Relaxed structures: Fd-3m HfMo2(100) on I41/amd TiO2(112)

1 cell of HfMo2(100) on 1 of TiO2(112), with [01-1] along [1-10]; the film is strained by +2.5% and +0.5% in the plane and −1.5% along its normal. The learned potential PET-MAD placed the film on the substrate, for up to three pairs of terminations. DFT then relaxed up to 6 Å on each side of the interface, with the rest of the substrate held and the rest of the film rigid, and the same atoms of each slab alone.

The interface (7 Hf, 14 Mo, 32 O and 16 Ti atoms), relaxed in r2SCAN+rVV10:
69
Lattice="5.3533 0 0 0 5.4594 0 0 0 43.2" pbc="T T F"
O 5.276 2.22 6.548
O 4.09 4.95 6.549
Ti 4.228 1.005 7.535
Ti 5.136 3.733 7.534
O 0.067 0.151 8.528
O 3.947 2.88 8.529
O 2.679 0.786 8.79
O 1.334 3.515 8.791
Ti 2.595 2.453 9.817
Ti 1.419 5.182 9.814
O 1.326 1.464 10.782
O 2.688 4.193 10.784
O 3.99 2.121 11.167
O 0.023 4.851 11.166
Ti 0 1.102 12.129
Ti 4.015 3.832 12.129
O 4.015 0.102 13.101
O 0 2.831 13.101
O 1.338 0.79 13.489
O 2.677 3.52 13.489
Ti 1.338 2.519 14.461
Ti 2.677 5.249 14.461
O 2.677 1.519 15.434
O 1.338 4.249 15.434
O 0 2.208 15.821
O 4.015 4.937 15.821
Ti 4.015 1.207 16.794
Ti 0 3.937 16.794
O 0 0.207 17.767
O 4.015 2.937 17.767
O 2.677 0.895 18.154
O 1.338 3.625 18.154
Ti 2.677 2.625 19.127
Ti 1.338 5.354 19.127
O 2.654 4.312 20.122
O 1.407 1.597 20.218
O 4.107 2.364 20.431
O 0.062 5.023 20.534
Ti 5.275 1.33 21.419
Ti 4.062 4.063 21.415
O 3.767 0.339 22.13
O 5.284 3.057 22.611
O 2.817 3.691 22.955
O 0.888 0.872 23.076
Ti 2.448 5.435 23.527
Ti 1.489 2.562 23.868
O 3.27 1.651 24.108
Hf 4.284 3.324 24.799
O 0.838 4.268 24.776
Mo 0.38 0.698 25.672
Mo 2.93 0.859 25.943
Hf 1.61 3.579 26.746
Mo 4.328 2.171 27.636
Mo 4.302 4.884 27.66
Hf 1.586 0.82 28.611
Mo 0.278 3.536 29.498
Mo 2.953 3.536 29.52
Hf 4.289 0.811 30.436
Mo 1.612 2.176 31.361
Mo 1.612 4.905 31.362
Hf 4.29 3.543 32.284
Mo 0.278 0.812 33.227
Mo 2.951 0.813 33.225
Hf 1.616 3.543 34.09
Mo 4.295 2.167 35.065
Mo 4.29 4.914 35.067
Hf 1.617 0.819 35.915
Mo 0.458 3.548 36.723
Mo 2.788 3.552 36.737

The strained slab of Fd-3m HfMo2(100) alone (7 Hf and 14 Mo atoms), relaxed in r2SCAN+rVV10:
21
Lattice="5.3533 0 0 0 5.4594 0 0 0 25.6" pbc="T T F"
Hf 4.333 3.52 7.005
Mo 0.405 0.787 7.756
Mo 2.908 0.786 7.756
Hf 1.656 3.517 8.671
Mo 4.333 2.149 9.489
Mo 4.332 4.886 9.49
Hf 1.656 0.786 10.453
Mo 0.305 3.516 11.37
Mo 3.006 3.516 11.37
Hf 4.333 0.786 12.285
Mo 1.656 2.151 13.21
Mo 1.656 4.88 13.211
Hf 4.333 3.518 14.133
Mo 0.322 0.787 15.076
Mo 2.995 0.788 15.074
Hf 1.66 3.518 15.939
Mo 4.339 2.142 16.914
Mo 4.334 4.889 16.916
Hf 1.66 0.794 17.764
Mo 0.502 3.523 18.572
Mo 2.831 3.527 18.586

The interface (7 Hf, 14 Mo, 32 O and 16 Ti atoms), relaxed in r2SCAN+rVV10:
69
Lattice="5.3533 0 0 0 5.4594 0 0 0 44.8" pbc="T T F"
O 5.276 2.22 6.853
O 4.09 4.95 6.855
Ti 4.228 1.005 7.84
Ti 5.136 3.733 7.84
O 0.067 0.151 8.834
O 3.947 2.88 8.835
O 2.679 0.786 9.095
O 1.334 3.515 9.097
Ti 2.595 2.453 10.123
Ti 1.419 5.182 10.119
O 1.326 1.464 11.088
O 2.688 4.193 11.089
O 3.99 2.121 11.473
O 0.023 4.851 11.471
Ti 0 1.102 12.434
Ti 4.015 3.832 12.434
O 4.015 0.102 13.407
O 0 2.831 13.407
O 1.338 0.79 13.794
O 2.677 3.52 13.794
Ti 1.338 2.519 14.767
Ti 2.677 5.249 14.767
O 2.677 1.519 15.74
O 1.338 4.249 15.74
O 0 2.208 16.127
O 4.015 4.937 16.127
Ti 4.015 1.207 17.1
Ti 0 3.937 17.1
O 0 0.207 18.073
O 4.015 2.937 18.073
O 2.677 0.895 18.46
O 1.338 3.625 18.46
Ti 2.677 2.625 19.433
Ti 1.338 5.354 19.433
O 1.311 1.622 20.395
O 2.693 4.347 20.417
O 3.997 2.276 20.815
O 0.015 5.002 20.808
Ti 5.304 1.285 21.731
Ti 4.032 4.023 21.773
O 4.096 0.219 22.804
O 5.287 2.967 22.853
O 1.349 0.982 23.033
O 2.652 3.686 23.1
Ti 2.522 5.429 23.94
Ti 1.363 2.732 24.097
O 2.965 1.663 24.838
O 1.281 4.451 25.187
Mo 1.525 0.869 26.274
Mo 4.372 1.414 26.317
Hf 0.442 3.818 27.069
Mo 3.117 2.516 28.086
Mo 3.132 5.236 28.066
Hf 0.471 1.127 29.005
Mo 1.8 3.867 29.905
Mo 4.484 3.889 29.93
Hf 3.14 1.144 30.846
Mo 0.473 2.508 31.761
Mo 0.473 5.237 31.762
Hf 3.15 3.873 32.688
Mo 1.812 1.143 33.612
Mo 4.492 1.144 33.613
Hf 0.475 3.876 34.529
Mo 3.154 2.508 35.435
Mo 3.153 5.243 35.443
Hf 0.477 1.151 36.337
Mo 1.739 3.877 37.226
Mo 4.572 3.886 37.226
Hf 3.15 1.173 37.96

The strained slab of Fd-3m HfMo2(100) alone (7 Hf and 14 Mo atoms), relaxed in r2SCAN+rVV10:
21
Lattice="5.3533 0 0 0 5.4594 0 0 0 25.6" pbc="T T F"
Mo 1.542 1.127 6.963
Mo 4.685 1.116 7.015
Hf 0.443 3.851 7.814
Mo 3.112 2.508 8.672
Mo 3.111 5.191 8.673
Hf 0.436 1.12 9.676
Mo 1.768 3.849 10.542
Mo 4.457 3.85 10.545
Hf 3.114 1.12 11.491
Mo 0.436 2.486 12.402
Mo 0.436 5.215 12.403
Hf 3.112 3.851 13.328
Mo 1.774 1.12 14.252
Mo 4.455 1.121 14.253
Hf 0.437 3.853 15.169
Mo 3.117 2.486 16.076
Mo 3.115 5.22 16.083
Hf 0.44 1.128 16.977
Mo 1.702 3.854 17.866
Mo 4.535 3.863 17.866
Hf 3.113 1.15 18.6

The interface (7 Hf, 14 Mo, 32 O and 16 Ti atoms), relaxed in r2SCAN+rVV10:
69
Lattice="5.3533 0 0 0 5.4594 0 0 0 44.8" pbc="T T F"
O 5.276 2.22 6.773
O 4.09 4.95 6.775
Ti 4.228 1.005 7.76
Ti 5.136 3.733 7.76
O 0.067 0.151 8.754
O 3.947 2.88 8.755
O 2.679 0.786 9.015
O 1.334 3.515 9.017
Ti 2.595 2.453 10.042
Ti 1.419 5.182 10.039
O 1.326 1.464 11.008
O 2.688 4.193 11.009
O 3.99 2.121 11.393
O 0.023 4.851 11.391
Ti 0 1.102 12.354
Ti 4.015 3.832 12.354
O 4.015 0.102 13.327
O 0 2.831 13.327
O 1.338 0.79 13.714
O 2.677 3.52 13.714
Ti 1.338 2.519 14.687
Ti 2.677 5.249 14.687
O 2.677 1.519 15.66
O 1.338 4.249 15.66
O 0 2.208 16.047
O 4.015 4.937 16.047
Ti 4.015 1.207 17.02
Ti 0 3.937 17.02
O 0 0.207 17.992
O 4.015 2.937 17.992
O 2.677 0.895 18.38
O 1.338 3.625 18.38
Ti 2.677 2.625 19.353
Ti 1.338 5.354 19.353
O 1.335 1.62 20.343
O 2.653 4.351 20.369
O 4.024 2.314 20.734
O 0.007 5.024 20.744
Ti 4.013 4.076 21.649
Ti 5.347 1.318 21.688
O 4.104 0.273 22.74
O 5.196 3 22.775
O 1.452 1.146 23.045
O 2.678 3.728 23.117
Ti 1.298 2.811 23.902
Ti 2.665 5.453 24.033
O 0.98 4.583 24.82
O 1.786 2.094 25.635
Mo 4.481 4.923 25.678
Hf 1.941 4.027 26.618
Mo 3.334 1.256 27.036
Mo 0.511 1.371 27.288
Hf 4.572 4.097 28.305
Mo 1.879 0.025 29.143
Mo 1.875 2.703 29.17
Hf 4.521 1.341 30.034
Mo 0.513 4.091 31.006
Mo 3.187 4.076 30.992
Hf 1.852 1.344 31.917
Mo 4.529 2.708 32.842
Mo 4.529 5.437 32.843
Hf 1.855 4.075 33.755
Mo 0.514 1.346 34.649
Mo 3.187 1.343 34.724
Hf 4.518 4.077 35.603
Mo 1.827 2.726 36.543
Mo 1.821 5.423 36.544
Hf 4.599 1.348 37.279
Mo 0.566 4.078 38.033

The strained slab of Fd-3m HfMo2(100) alone (7 Hf and 14 Mo atoms), relaxed in r2SCAN+rVV10:
21
Lattice="5.3533 0 0 0 5.4594 0 0 0 25.6" pbc="T T F"
Mo 4.484 0.086 6.622
Hf 1.797 4.235 7.434
Mo 3.154 1.347 8.179
Mo 0.438 1.355 8.166
Hf 4.472 4.144 9.124
Mo 1.798 2.775 9.965
Mo 1.801 0.059 10.082
Hf 4.476 1.414 10.946
Mo 0.465 4.129 11.864
Mo 3.139 4.129 11.882
Hf 1.806 1.401 12.804
Mo 4.482 0.035 13.729
Mo 4.482 2.766 13.729
Hf 1.808 4.133 14.642
Mo 0.467 1.403 15.536
Mo 3.14 1.401 15.611
Hf 4.471 4.134 16.489
Mo 1.774 0.021 17.431
Mo 1.781 2.783 17.43
Hf 4.553 1.406 18.165
Mo 0.519 4.135 18.92
